Relaxed point defects in CdInPS (R3m)

Each is one defect in a periodic cell, named by the atoms that it adds and removes. Nearby atoms may have rearranged, and its site needn't be the most stable one. Unless it was free, the lattice is the bulk crystal's, which may come from another functional.

Se in place of one P atom (Cd12In12P11S12Se, charge -1), loosely relaxed in r2SCAN+rVV10:
48
Lattice="-8.2957 2.3947 -6.7905 -2.0739 -8.3816 -6.7905 -10.3696 1.1974 6.7905" pbc="T T T"
Se -11.334 -5.678 -11.654
In -10.241 -3.763 -10.237
In -8.624 -6.595 -10.024
S -4.164 -7.102 -7.908
S -8.278 -0.099 -7.772
S -14.481 -3.574 -7.739
S -10.315 -3.633 -7.709
S -6.195 -3.559 -7.722
Cd -16.537 -4.788 -6.807
Cd -12.415 -4.782 -6.826
Cd -8.221 -4.843 -6.767
Cd -14.466 -1.179 -6.777
Cd -10.384 -1.221 -6.794
Cd -4.155 -4.799 -6.719
Cd -6.206 -1.201 -6.629
P -16.651 -4.798 -4.315
P -12.42 -4.81 -4.309
P -18.614 -1.279 -4.298
P -10.367 -1.281 -4.26
P -14.494 -1.187 -4.252
P -8.232 -4.751 -4.238
P -4.051 -4.734 -4.182
P -6.297 -0.877 -4.136
P -12.614 2.367 -4.121
In -14.569 -5.959 -3.619
In -10.323 -5.966 -3.54
In -6.14 -5.971 -3.488
In -16.517 -2.453 -3.485
In -12.456 -2.447 -3.475
In -8.198 -2.341 -3.471
In -4.295 -2.289 -3.489
In -10.618 1.039 -3.382
In -14.677 1.18 -3.395
S -10.303 -5.97 -1.008
S -12.442 -2.414 -0.948
S -8.267 -2.413 -0.928
S -4.111 -2.365 -0.93
S -14.517 1.165 -0.886
S -10.279 1.163 -0.918
S -6.055 1.115 -0.717
Cd -10.357 -3.584 -0.028
Cd -12.402 -0.02 0.001
Cd -8.155 -0.034 0.047
Cd -3.928 -0.025 0.16
P -12.501 -0.016 2.52
P -8.415 -0.014 2.561
In -10.473 -1.279 3.28
Cd -10.338 1.174 6.324

Se in place of one P atom (Cd25In25P24S25Se, charge +1), relaxed in r2SCAN+rVV10:
100
Lattice="10.3696 5.9869 -6.7905 10.3696 -5.9869 6.7905 0 -11.9737 -6.7905" pbc="T T T"
Se 10.366 -5.989 -11.055
In 8.149 -7.275 -10.216
In 12.588 -7.273 -10.218
In 10.371 -3.426 -10.219
S 2.095 -10.765 -7.727
S 6.232 -10.77 -7.733
S 10.371 -10.784 -7.727
S 14.506 -10.769 -7.735
S 18.644 -10.765 -7.728
S 4.161 -7.18 -7.732
S 8.309 -7.179 -7.727
S 12.431 -7.181 -7.728
S 16.58 -7.181 -7.734
S 6.217 -3.59 -7.728
S 10.368 -3.609 -7.729
S 14.522 -3.591 -7.723
S 8.298 -0.016 -7.734
S 12.442 -0.014 -7.734
S 10.37 3.567 -7.728
Cd 6.222 -8.383 -6.784
Cd 10.369 -8.405 -6.777
Cd 14.515 -8.383 -6.784
Cd 8.277 -4.782 -6.777
Cd 12.458 -4.784 -6.778
Cd 10.369 -1.203 -6.785
P 4.174 -11.958 -4.278
P 8.305 -11.969 -4.264
P 12.438 -11.969 -4.264
P 16.568 -11.958 -4.279
P 2.105 -8.37 -4.279
P 6.228 -8.381 -4.258
P 10.37 -8.382 -4.255
P 14.512 -8.38 -4.259
P 18.637 -8.371 -4.279
P 4.158 -4.788 -4.264
P 8.298 -4.795 -4.255
P 12.441 -4.795 -4.256
P 16.582 -4.789 -4.264
P 6.224 -1.21 -4.265
P 10.37 -1.211 -4.259
P 14.517 -1.213 -4.264
P 8.3 2.357 -4.28
P 12.44 2.358 -4.279
In 6.246 -13.175 -3.471
In 10.372 -13.175 -3.472
In 14.496 -13.175 -3.469
In 8.3 -9.581 -3.463
In 12.441 -9.581 -3.463
In 16.573 -9.57 -3.452
In 2.084 -5.967 -3.47
In 6.223 -5.987 -3.462
In 10.369 -5.99 -3.459
In 14.516 -5.987 -3.463
In 18.657 -5.967 -3.471
In 4.146 -2.395 -3.471
In 8.293 -2.402 -3.463
In 12.446 -2.403 -3.462
In 16.594 -2.397 -3.47
In 6.208 1.176 -3.469
In 10.37 1.168 -3.45
In 14.532 1.173 -3.471
In 4.167 -9.571 -3.447
S 10.37 -13.162 -0.943
S 8.296 -9.575 -0.939
S 12.445 -9.574 -0.939
S 6.226 -5.991 -0.939
S 10.37 -5.988 -0.936
S 14.513 -5.991 -0.939
S 4.156 -2.4 -0.942
S 8.301 -2.398 -0.939
S 12.439 -2.399 -0.939
S 16.583 -2.401 -0.941
Cd 8.293 -14.347 -0.022
Cd 12.446 -14.347 -0.02
Cd 6.228 -10.775 0
Cd 10.37 -10.767 -0.005
Cd 14.511 -10.774 -0.001
Cd 4.154 -7.183 0
Cd 8.298 -7.184 0.003
Cd 12.439 -7.184 0.004
Cd 16.584 -7.184 -0.001
Cd 2.092 -3.609 -0.022
Cd 6.23 -3.599 -0.005
Cd 10.369 -3.598 0.004
Cd 14.507 -3.6 -0.003
Cd 18.645 -3.61 -0.022
Cd 4.169 -0.011 -0.02
Cd 8.296 -0.01 0
Cd 12.443 -0.01 0
Cd 16.568 -0.011 -0.021
P 10.37 -10.785 2.525
P 8.296 -7.186 2.535
P 12.442 -7.185 2.536
P 6.215 -3.591 2.525
P 10.37 -3.595 2.536
P 14.525 -3.59 2.527
In 10.369 -8.389 3.308
In 8.29 -4.789 3.308
In 12.45 -4.787 3.309
Cd 10.368 -5.988 6.599

Se in place of one P atom (Cd12In12P11S12Se, charge -1), loosely relaxed in HSE06:
48
Lattice="-8.2957 2.3947 -6.7905 -2.0739 -8.3816 -6.7905 -10.3696 1.1974 6.7905" pbc="T T T"
Se -11.328 -5.685 -11.628
In -10.232 -3.775 -10.235
In -8.608 -6.612 -10.031
S -4.161 -7.104 -7.899
S -8.285 -0.091 -7.777
S -14.473 -3.563 -7.734
S -10.32 -3.638 -7.722
S -6.186 -3.566 -7.726
Cd -16.537 -4.784 -6.81
Cd -12.421 -4.786 -6.83
Cd -8.225 -4.833 -6.769
Cd -14.471 -1.172 -6.775
Cd -10.388 -1.227 -6.805
Cd -4.146 -4.802 -6.716
Cd -6.216 -1.209 -6.635
P -16.633 -4.808 -4.312
P -12.414 -4.811 -4.304
P -18.621 -1.274 -4.292
P -10.362 -1.274 -4.26
P -8.226 -4.746 -4.232
P -4.044 -4.746 -4.177
P -14.497 -1.178 -4.239
P -6.277 -0.887 -4.134
P -12.591 2.386 -4.136
In -14.558 -5.959 -3.607
In -10.314 -5.968 -3.539
In -6.133 -5.963 -3.481
In -16.521 -2.455 -3.488
In -12.451 -2.44 -3.478
In -8.198 -2.337 -3.467
In -4.291 -2.309 -3.489
In -10.625 1.043 -3.383
In -14.654 1.196 -3.401
S -10.315 -5.985 -1.007
S -12.432 -2.412 -0.955
S -8.273 -2.409 -0.927
S -4.111 -2.369 -0.934
S -14.532 1.173 -0.89
S -10.292 1.161 -0.919
S -6.074 1.128 -0.709
Cd -10.361 -3.598 -0.029
Cd -12.421 -0.02 -0.007
Cd -8.171 -0.033 0.043
Cd -3.951 -0.02 0.135
P -12.509 -0.013 2.519
P -8.408 -0.017 2.568
In -10.479 -1.274 3.279
Cd -10.354 1.169 6.336

Y in place of one Cd atom (Cd24In25P25S25Y, charge +1), relaxed in r2SCAN+rVV10:
100
Lattice="10.3696 5.9869 -6.7905 10.3696 -5.9869 6.7905 0 -11.9737 -6.7905" pbc="T T T"
P 10.369 -5.99 -11.03
In 8.279 -7.197 -10.228
In 12.46 -7.197 -10.23
In 10.37 -3.576 -10.233
S 2.165 -10.73 -7.768
S 18.591 -10.737 -7.76
S 10.371 3.506 -7.762
S 6.243 -10.766 -7.735
S 10.373 -10.773 -7.732
S 14.506 -10.771 -7.734
S 4.166 -7.174 -7.735
S 8.302 -7.18 -7.719
S 12.442 -7.184 -7.72
S 16.574 -7.179 -7.736
S 6.226 -3.592 -7.729
S 10.37 -3.593 -7.722
S 14.513 -3.594 -7.734
S 8.294 -0.013 -7.736
S 12.441 -0.017 -7.738
Cd 6.228 -8.378 -6.783
Cd 10.371 -8.387 -6.784
Cd 14.512 -8.384 -6.784
Cd 18.642 -8.315 -6.77
Cd 8.293 -4.786 -6.784
Cd 12.444 -4.789 -6.789
Cd 10.366 -1.201 -6.787
Cd 12.495 2.34 -6.769
P 4.143 -11.972 -4.252
P 8.292 -11.971 -4.267
P 12.446 -11.972 -4.266
P 2.076 -8.392 -4.255
P 6.224 -8.383 -4.26
P 10.368 -8.383 -4.259
P 14.511 -8.382 -4.26
P 18.662 -8.392 -4.25
P 4.151 -4.798 -4.266
P 8.296 -4.793 -4.26
P 12.441 -4.793 -4.264
P 16.587 -4.797 -4.268
P 6.226 -1.2 -4.265
P 10.368 -1.206 -4.263
P 14.512 -1.202 -4.269
P 8.306 2.394 -4.252
P 12.438 2.393 -4.25
P 16.598 -11.968 -4.249
In 6.227 -13.166 -3.47
In 10.368 -13.158 -3.482
In 14.514 -13.163 -3.469
In 4.158 -9.576 -3.464
In 8.297 -9.578 -3.468
In 12.438 -9.578 -3.468
In 16.576 -9.572 -3.46
In 2.083 -5.991 -3.472
In 6.226 -5.99 -3.469
In 10.369 -5.989 -3.471
In 14.51 -5.988 -3.471
In 18.653 -5.989 -3.47
In 4.161 -2.407 -3.481
In 8.297 -2.402 -3.469
In 12.441 -2.402 -3.472
In 16.578 -2.406 -3.483
In 6.229 1.186 -3.47
In 10.371 1.178 -3.463
In 14.514 1.183 -3.47
S 10.369 -13.187 -0.951
S 16.596 -2.392 -0.952
S 8.294 -9.583 -0.94
S 12.441 -9.585 -0.939
S 6.22 -5.989 -0.941
S 10.369 -5.989 -0.939
S 14.516 -5.99 -0.942
S 4.14 -2.391 -0.949
S 8.294 -2.395 -0.94
S 12.439 -2.395 -0.942
Cd 12.466 -14.298 0.015
Cd 6.216 -10.771 -0.006
Cd 10.366 -10.783 -0.019
Cd 14.519 -10.767 -0.002
Cd 4.151 -7.192 -0.006
Cd 8.293 -7.188 -0.016
Cd 12.441 -7.19 -0.015
Cd 16.584 -7.19 -0.003
Cd 6.221 -3.597 -0.017
Cd 10.366 -3.596 -0.014
Cd 14.512 -3.596 -0.025
Cd 18.611 -3.64 0.02
Cd 4.23 -0.021 0.02
Cd 8.309 -0.005 -0.003
Cd 12.435 -0.005 -0.003
Cd 16.52 -0.025 0.024
P 10.368 -10.807 2.513
P 8.287 -7.193 2.523
P 12.451 -7.193 2.526
P 6.2 -3.582 2.515
P 10.37 -3.586 2.528
P 14.545 -3.579 2.508
In 10.368 -8.411 3.24
In 8.274 -4.783 3.242
In 12.47 -4.779 3.232
Y 10.38 -5.983 6.632

Sn in place of one In atom (Cd12In11P12S12Sn, charge -1), loosely relaxed in r2SCAN+rVV10:
48
Lattice="-8.2957 2.3947 -6.7905 -2.0739 -8.3816 -6.7905 -10.3696 1.1974 6.7905" pbc="T T T"
P -10.421 -6.017 -10.907
In -10.337 -3.58 -10.277
S -14.574 -3.597 -7.809
S -6.134 -3.545 -7.815
S -4.162 -7.21 -7.714
S -10.402 -3.593 -7.749
S -8.321 -0.005 -7.713
Cd -8.245 -4.76 -6.995
Cd -12.501 -4.787 -6.832
Cd -10.397 -1.217 -6.796
Cd -16.58 -4.826 -6.733
Cd -8.446 2.305 -6.62
P -8.204 -4.743 -4.506
P -12.348 -4.864 -4.304
P -4.11 -4.787 -4.288
P -14.471 -1.178 -4.308
P -10.369 -1.21 -4.268
P -6.197 -1.173 -4.289
P -12.449 2.393 -4.27
P -16.521 -4.802 -4.208
P -18.632 -1.136 -4.206
In -6.221 -5.958 -3.563
In -8.264 -2.419 -3.561
In -14.443 -5.993 -3.459
In -12.432 -2.46 -3.515
In -16.543 -2.374 -3.541
In -4.146 -2.398 -3.486
In -14.561 1.228 -3.516
In -6.197 1.213 -3.486
In -10.424 1.16 -3.404
Sn -10.183 -5.882 -3.151
S -12.436 -2.411 -0.969
S -8.324 -2.44 -1.017
S -4.164 -2.408 -0.958
S -14.521 1.2 -0.971
S -6.236 1.167 -0.957
S -10.417 1.167 -0.895
S -10.48 -6.056 -0.35
Cd -14.509 -3.603 -0.026
Cd -6.257 -3.614 -0.047
Cd -16.593 0.006 -0.027
Cd -12.492 -0.035 0.004
Cd -8.321 -0.048 -0.034
Cd -4.176 -0.019 -0.007
Cd -10.385 -3.573 0.058
P -12.445 -0.005 2.534
P -8.307 0.111 2.493
In -10.334 -1.135 3.334

Sn in place of one In atom (Cd12In11P12S12Sn, atomic moments summing to 0.6 μB), loosely relaxed in r2SCAN+rVV10:
48
Lattice="-8.2957 2.3947 -6.7905 -2.0739 -8.3816 -6.7905 -10.3696 1.1974 6.7905" pbc="T T T"
P -10.396 -6.003 -10.997
In -10.364 -3.596 -10.26
S -14.545 -3.58 -7.763
S -6.169 -3.569 -7.76
S -4.145 -7.193 -7.72
S -10.373 -3.591 -7.733
S -8.295 -0.003 -7.717
Cd -8.259 -4.773 -6.891
Cd -12.469 -4.783 -6.847
Cd -4.143 -4.797 -6.791
Cd -10.373 -1.207 -6.79
Cd -16.562 -4.818 -6.749
Cd -8.353 2.356 -6.719
P -8.249 -4.764 -4.368
P -12.454 -4.814 -4.307
P -4.131 -4.791 -4.265
P -14.49 -1.187 -4.269
P -10.369 -1.208 -4.259
P -6.209 -1.183 -4.268
P -12.451 2.397 -4.258
P -16.58 -4.789 -4.232
P -18.654 -1.195 -4.227
In -14.524 -6 -3.458
In -6.215 -5.976 -3.498
In -16.563 -2.386 -3.486
In -12.437 -2.411 -3.469
In -8.278 -2.392 -3.502
In -4.154 -2.402 -3.47
In -14.528 1.207 -3.475
In -10.391 1.182 -3.456
In -6.222 1.204 -3.471
Sn -10.331 -5.967 -3.354
S -8.294 -2.434 -0.976
S -12.436 -2.397 -0.942
S -4.138 -2.394 -0.942
S -14.509 1.196 -0.947
S -10.378 1.186 -0.93
S -6.218 1.187 -0.942
S -10.394 -6.004 -0.746
Cd -8.297 -0.035 -0.058
Cd -10.373 -3.558 0.046
Cd -6.213 -3.592 -0.007
Cd -16.586 -0.003 -0.002
Cd -12.451 -0.01 0.004
Cd -4.153 -0.007 0.001
P -12.449 -0.009 2.535
P -8.322 -0.001 2.482
In -10.381 -1.202 3.336

Sn in place of one In atom (Cd25In24P25S25Sn, charge +1), relaxed in r2SCAN+rVV10:
100
Lattice="10.3696 5.9869 -6.7905 10.3696 -5.9869 6.7905 0 -11.9737 -6.7905" pbc="T T T"
P 10.371 -5.985 -11.052
In 8.298 -7.182 -10.269
In 12.444 -7.18 -10.266
In 10.374 -3.591 -10.269
S 2.07 -10.775 -7.731
S 6.22 -10.778 -7.732
S 10.369 -10.769 -7.715
S 14.517 -10.777 -7.729
S 18.667 -10.777 -7.731
S 4.145 -7.181 -7.732
S 8.293 -7.187 -7.728
S 12.453 -7.185 -7.726
S 16.595 -7.185 -7.732
S 6.234 -3.595 -7.715
S 10.376 -3.582 -7.727
S 14.514 -3.593 -7.715
S 8.298 0.005 -7.732
S 12.447 0.007 -7.734
S 10.368 3.597 -7.732
Cd 8.289 -11.969 -6.793
Cd 12.446 -11.967 -6.789
Cd 6.211 -8.386 -6.801
Cd 10.372 -8.368 -6.818
Cd 14.528 -8.387 -6.795
Cd 4.155 -4.796 -6.789
Cd 8.316 -4.797 -6.818
Cd 12.435 -4.795 -6.813
Cd 16.587 -4.798 -6.79
Cd 6.235 -1.198 -6.79
Cd 10.373 -1.183 -6.799
Cd 14.507 -1.196 -6.789
P 4.149 -11.972 -4.264
P 8.309 -11.972 -4.264
P 12.429 -11.969 -4.26
P 16.591 -11.975 -4.264
P 2.077 -8.379 -4.265
P 6.216 -8.387 -4.268
P 10.368 -8.376 -4.255
P 14.53 -8.391 -4.261
P 18.669 -8.381 -4.265
P 4.163 -4.779 -4.261
P 8.308 -4.795 -4.255
P 12.436 -4.793 -4.252
P 16.578 -4.782 -4.261
P 6.22 -1.213 -4.261
P 10.369 -1.183 -4.265
P 14.517 -1.213 -4.26
P 8.294 2.396 -4.265
P 12.444 2.399 -4.263
In 6.22 -13.166 -3.468
In 10.368 -13.188 -3.465
In 14.518 -13.165 -3.466
In 4.135 -9.586 -3.46
In 8.262 -9.59 -3.45
In 16.613 -9.589 -3.46
In 2.081 -5.988 -3.47
In 6.202 -6.013 -3.451
Sn 10.372 -5.99 -3.474
In 18.661 -5.99 -3.469
In 4.135 -2.387 -3.463
In 8.307 -2.362 -3.45
In 16.6 -2.391 -3.462
In 6.227 1.195 -3.468
In 10.37 1.219 -3.461
In 14.509 1.194 -3.466
In 12.479 -9.588 -3.448
In 14.54 -6.016 -3.447
In 12.429 -2.361 -3.445
S 10.369 -5.991 -0.99
S 10.369 -13.178 -0.944
S 8.3 -9.583 -0.933
S 12.442 -9.581 -0.933
S 6.221 -5.98 -0.933
S 14.52 -5.981 -0.932
S 4.139 -2.388 -0.941
S 8.288 -2.4 -0.934
S 12.445 -2.398 -0.93
S 16.595 -2.389 -0.94
Cd 8.295 -14.373 -0.004
Cd 12.442 -14.371 -0.004
Cd 10.368 -10.793 0.006
Cd 8.264 -7.203 0.005
Cd 12.472 -7.201 0.009
Cd 2.068 -3.587 -0.003
Cd 6.202 -3.585 0.008
Cd 10.363 -3.57 0.005
Cd 14.53 -3.583 0.01
Cd 18.667 -3.588 -0.005
Cd 4.141 0.004 -0.003
Cd 16.594 0.004 -0.004
P 10.37 -10.783 2.532
P 8.305 -7.178 2.525
P 12.425 -7.176 2.529
P 6.214 -3.591 2.534
P 10.365 -3.613 2.526
P 14.521 -3.589 2.537
In 10.365 -8.393 3.327
In 8.283 -4.789 3.329
In 12.448 -4.785 3.329
Cd 10.368 -5.986 6.788

Sn in place of one In atom (Cd12In11P12S12Sn, atomic moments summing to 0.6 μB), relaxed in HSE06:
48
Lattice="-8.2957 2.3947 -6.7905 -2.0739 -8.3816 -6.7905 -10.3696 1.1974 6.7905" pbc="T T T"
P -10.389 -6.002 -10.995
In -10.365 -3.591 -10.265
S -14.528 -3.592 -7.755
S -6.188 -3.579 -7.753
S -4.143 -7.19 -7.72
S -10.374 -3.59 -7.742
S -8.293 -0.001 -7.719
Cd -8.278 -4.784 -6.877
Cd -16.572 -4.806 -6.759
Cd -12.454 -4.795 -6.832
Cd -10.375 -1.205 -6.795
Cd -8.346 2.361 -6.727
P -12.439 -4.815 -4.288
P -8.257 -4.771 -4.346
P -4.141 -4.79 -4.262
P -14.493 -1.188 -4.271
P -10.37 -1.204 -4.26
P -6.215 -1.197 -4.263
P -12.449 2.394 -4.262
P -16.57 -4.791 -4.229
P -18.652 -1.183 -4.228
In -14.507 -6.003 -3.451
In -6.218 -5.985 -3.491
In -16.563 -2.383 -3.484
In -12.433 -2.415 -3.476
In -8.289 -2.397 -3.492
In -4.147 -2.398 -3.471
In -14.526 1.209 -3.476
In -6.215 1.195 -3.475
Sn -10.329 -5.967 -3.384
In -10.394 1.181 -3.448
S -12.43 -2.406 -0.952
S -8.295 -2.411 -0.964
S -14.514 1.206 -0.951
S -6.219 1.185 -0.952
S -4.144 -2.397 -0.948
S -10.388 1.183 -0.93
S -10.399 -6.008 -0.769
Cd -14.512 -3.597 -0.005
Cd -10.369 -3.573 0.034
Cd -6.22 -3.596 -0.014
Cd -16.586 -0.002 -0.006
Cd -12.461 -0.016 -0.002
Cd -8.302 -0.013 -0.041
Cd -4.153 -0.008 -0.006
P -12.446 -0.006 2.534
P -8.311 0.011 2.503
In -10.374 -1.186 3.34

Sn in place of one In atom (Cd12In11P12S12Sn, charge -1), loosely relaxed in HSE06:
48
Lattice="-8.2957 2.3947 -6.7905 -2.0739 -8.3816 -6.7905 -10.3696 1.1974 6.7905" pbc="T T T"
P -10.427 -6.024 -10.906
In -10.338 -3.585 -10.283
S -14.569 -3.601 -7.811
S -10.396 -3.592 -7.76
S -6.136 -3.548 -7.819
S -4.164 -7.209 -7.712
S -8.322 -0.007 -7.71
Cd -8.244 -4.762 -6.991
Cd -12.495 -4.788 -6.83
Cd -10.399 -1.219 -6.796
Cd -16.582 -4.823 -6.735
Cd -8.442 2.308 -6.627
P -8.205 -4.743 -4.502
P -12.356 -4.867 -4.305
P -4.111 -4.787 -4.283
P -14.464 -1.173 -4.306
P -10.371 -1.21 -4.262
P -6.2 -1.174 -4.285
P -12.454 2.392 -4.263
P -16.521 -4.8 -4.201
P -18.633 -1.137 -4.2
In -6.226 -5.955 -3.563
In -8.266 -2.425 -3.562
In -14.442 -5.987 -3.454
In -12.433 -2.468 -3.52
In -16.538 -2.369 -3.543
In -4.142 -2.395 -3.491
In -14.572 1.232 -3.52
In -6.198 1.213 -3.492
In -10.429 1.16 -3.4
Sn -10.186 -5.883 -3.155
S -12.434 -2.407 -0.978
S -8.324 -2.438 -1.02
S -4.165 -2.409 -0.967
S -14.518 1.202 -0.979
S -6.232 1.17 -0.969
S -10.418 1.166 -0.895
S -10.475 -6.053 -0.31
Cd -14.506 -3.602 -0.027
Cd -6.258 -3.616 -0.05
Cd -16.591 0.008 -0.029
Cd -12.494 -0.036 0.006
Cd -8.318 -0.045 -0.037
Cd -4.179 -0.02 -0.008
Cd -10.386 -3.575 0.056
P -12.435 -0.002 2.543
P -8.313 0.108 2.488
In -10.326 -1.137 3.339

Bi in place of one Cd atom (BiCd24In25P25S25, charge +1), relaxed in r2SCAN+rVV10:
100
Lattice="10.3696 5.9869 -6.7905 10.3696 -5.9869 6.7905 0 -11.9737 -6.7905" pbc="T T T"
P 10.363 -5.995 -11.099
In 8.249 -7.218 -10.295
In 12.477 -7.211 -10.29
In 10.367 -3.557 -10.292
S 8.324 -7.172 -7.778
S 12.421 -7.172 -7.773
S 10.372 -3.624 -7.774
S 6.284 -10.762 -7.735
S 10.368 -10.777 -7.747
S 14.461 -10.766 -7.741
S 18.459 -10.687 -7.736
S 2.308 -10.649 -7.746
S 16.557 -7.161 -7.736
S 4.195 -7.143 -7.734
S 6.224 -3.598 -7.744
S 14.514 -3.596 -7.744
S 8.278 -0.059 -7.742
S 12.448 -0.046 -7.737
S 10.349 3.368 -7.737
Cd 6.256 -8.366 -6.804
Cd 10.371 -8.387 -6.805
Cd 14.488 -8.37 -6.808
Cd 8.296 -4.792 -6.806
Cd 12.444 -4.793 -6.805
Cd 10.368 -1.235 -6.81
P 4.152 -11.967 -4.263
P 8.288 -11.979 -4.262
P 12.441 -11.981 -4.263
P 16.577 -11.966 -4.265
P 2.085 -8.387 -4.265
P 6.227 -8.382 -4.278
P 10.365 -8.386 -4.276
P 14.503 -8.383 -4.28
P 18.647 -8.391 -4.267
P 4.141 -4.801 -4.262
P 8.293 -4.798 -4.277
P 12.437 -4.797 -4.276
P 16.585 -4.801 -4.267
P 6.215 -1.204 -4.263
P 10.363 -1.218 -4.282
P 14.509 -1.204 -4.267
P 8.298 2.369 -4.267
P 12.432 2.377 -4.268
In 6.22 -13.171 -3.465
In 10.363 -13.166 -3.473
In 14.508 -13.17 -3.465
In 4.162 -9.574 -3.474
In 8.295 -9.58 -3.473
In 12.434 -9.58 -3.475
In 16.567 -9.573 -3.473
In 2.075 -5.995 -3.465
In 6.223 -5.992 -3.473
In 10.365 -5.993 -3.475
In 14.506 -5.993 -3.475
In 18.652 -5.994 -3.473
In 4.15 -2.41 -3.472
In 8.291 -2.408 -3.475
In 12.436 -2.407 -3.475
In 16.574 -2.409 -3.48
In 6.221 1.181 -3.465
In 10.367 1.165 -3.476
In 14.51 1.182 -3.473
S 16.579 -2.405 -0.953
S 10.372 -13.179 -0.943
S 8.293 -9.573 -0.942
S 12.437 -9.572 -0.943
S 6.228 -5.996 -0.942
S 10.364 -5.992 -0.941
S 14.498 -6.005 -0.943
S 4.144 -2.394 -0.942
S 8.301 -2.407 -0.944
S 12.421 -2.406 -0.943
Cd 8.266 -14.272 0.014
Cd 12.492 -14.251 0.015
Cd 6.215 -10.76 -0.005
Cd 10.364 -10.772 -0.018
Cd 14.517 -10.747 0.002
Cd 4.16 -7.201 -0.006
Cd 8.297 -7.187 0.009
Cd 12.425 -7.189 0.018
Cd 16.562 -7.208 -0.001
Cd 2.145 -3.671 0.014
Cd 18.56 -3.699 0.018
Cd 6.227 -3.604 -0.018
Cd 10.36 -3.61 0.018
Cd 14.495 -3.608 -0.032
Cd 4.28 -0.025 0.018
Cd 8.325 -0.021 0.002
Cd 12.411 -0.018 -0.001
Cd 16.448 -0.043 0.02
P 10.365 -10.81 2.512
P 6.195 -3.585 2.511
P 14.544 -3.581 2.495
P 8.288 -7.193 2.553
P 12.437 -7.188 2.565
P 10.367 -3.601 2.566
In 10.36 -8.423 3.283
In 8.259 -4.783 3.283
In 12.483 -4.771 3.282
Bi 10.377 -5.985 6.556

Bi in place of one Cd atom (BiCd11In12P12S12, charge +1), loosely relaxed in HSE06:
48
Lattice="-8.2957 2.3947 -6.7905 -2.0739 -8.3816 -6.7905 -10.3696 1.1974 6.7905" pbc="T T T"
P -10.391 -6.001 -11.095
In -10.38 -3.57 -10.285
S -10.377 -3.655 -7.766
S -6.213 -3.586 -7.752
S -4.328 -7.128 -7.713
S -14.451 -3.58 -7.731
S -8.337 -0.184 -7.712
Cd -16.469 -4.808 -6.78
Cd -12.434 -4.826 -6.764
Cd -8.278 -4.779 -6.812
Cd -10.478 -1.31 -6.764
Cd -14.529 -1.202 -6.786
P -16.599 -4.779 -4.261
P -8.271 -4.777 -4.281
P -18.661 -1.21 -4.262
P -14.511 -1.196 -4.252
P -12.445 -4.804 -4.218
P -4.158 -4.781 -4.25
P -10.378 -1.226 -4.247
P -6.219 -1.212 -4.248
P -12.475 2.403 -4.246
In -14.542 -5.984 -3.478
In -10.329 -5.964 -3.489
In -6.221 -5.984 -3.457
In -16.579 -2.386 -3.476
In -8.294 -2.397 -3.459
In -10.427 1.166 -3.493
In -6.204 1.175 -3.492
In -12.455 -2.403 -3.446
In -4.143 -2.394 -3.445
In -14.53 1.189 -3.446
S -10.379 1.193 -0.967
S -6.281 1.223 -0.974
S -10.144 -5.858 -0.95
S -12.439 -2.393 -0.924
S -4.152 -2.396 -0.929
S -8.254 -2.341 -0.942
S -14.513 1.2 -0.923
Cd -14.528 -3.521 0.024
Cd -10.323 -3.479 0.009
Cd -16.535 -0.043 0.025
Cd -12.438 0.002 0.012
Cd -8.326 0.029 0.027
Cd -4.3 -0.036 0.028
P -12.442 -0.001 2.557
P -8.307 0.007 2.573
In -10.377 -1.221 3.313
Bi -10.352 1.206 6.583

Bi in place of one Cd atom (BiCd11In12P12S12, atomic moments summing to 0.6 μB), relaxed in HSE06:
48
Lattice="-8.2957 2.3947 -6.7905 -2.0739 -8.3816 -6.7905 -10.3696 1.1974 6.7905" pbc="T T T"
P -10.384 -6.003 -10.97
In -10.404 -3.561 -10.284
S -10.395 -3.666 -7.762
S -6.188 -3.592 -7.762
S -8.422 -0.333 -7.774
S -4.172 -7.234 -7.7
S -14.455 -3.578 -7.739
Cd -4.17 -4.866 -6.818
Cd -16.498 -4.797 -6.776
Cd -12.451 -4.839 -6.771
Cd -8.264 -4.746 -6.832
Cd -10.557 -1.315 -6.767
Cd -6.216 -1.223 -6.781
P -16.599 -4.79 -4.251
P -8.27 -4.755 -4.302
P -4.178 -4.78 -4.281
P -18.678 -1.209 -4.281
P -14.538 -1.186 -4.273
P -6.24 -1.19 -4.253
P -12.487 2.402 -4.26
P -12.48 -4.802 -4.235
P -10.411 -1.216 -4.247
In -6.232 -5.983 -3.466
In -10.346 -5.921 -3.507
In -16.599 -2.393 -3.486
In -12.486 -2.404 -3.459
In -8.311 -2.378 -3.469
In -4.17 -2.395 -3.474
In -14.556 1.202 -3.475
In -10.437 1.18 -3.481
In -14.551 -5.99 -3.393
In -6.21 1.187 -3.429
S -10.01 -5.696 -1.029
S -4.203 -2.388 -0.95
S -14.542 1.215 -0.952
S -10.401 1.176 -0.95
S -12.495 -2.377 -0.941
S -8.269 -2.285 -0.949
S -6.239 1.223 -0.913
Cd -6.275 -3.587 -0.016
Cd -10.367 -3.404 -0.004
Cd -12.49 0.008 0.001
Cd -4.171 0.006 -0.008
Bi -18.099 3.32 -0.002
Cd -8.315 0.069 0.053
P -12.477 0.017 2.535
P -8.349 0.03 2.597
In -10.431 -1.222 3.306
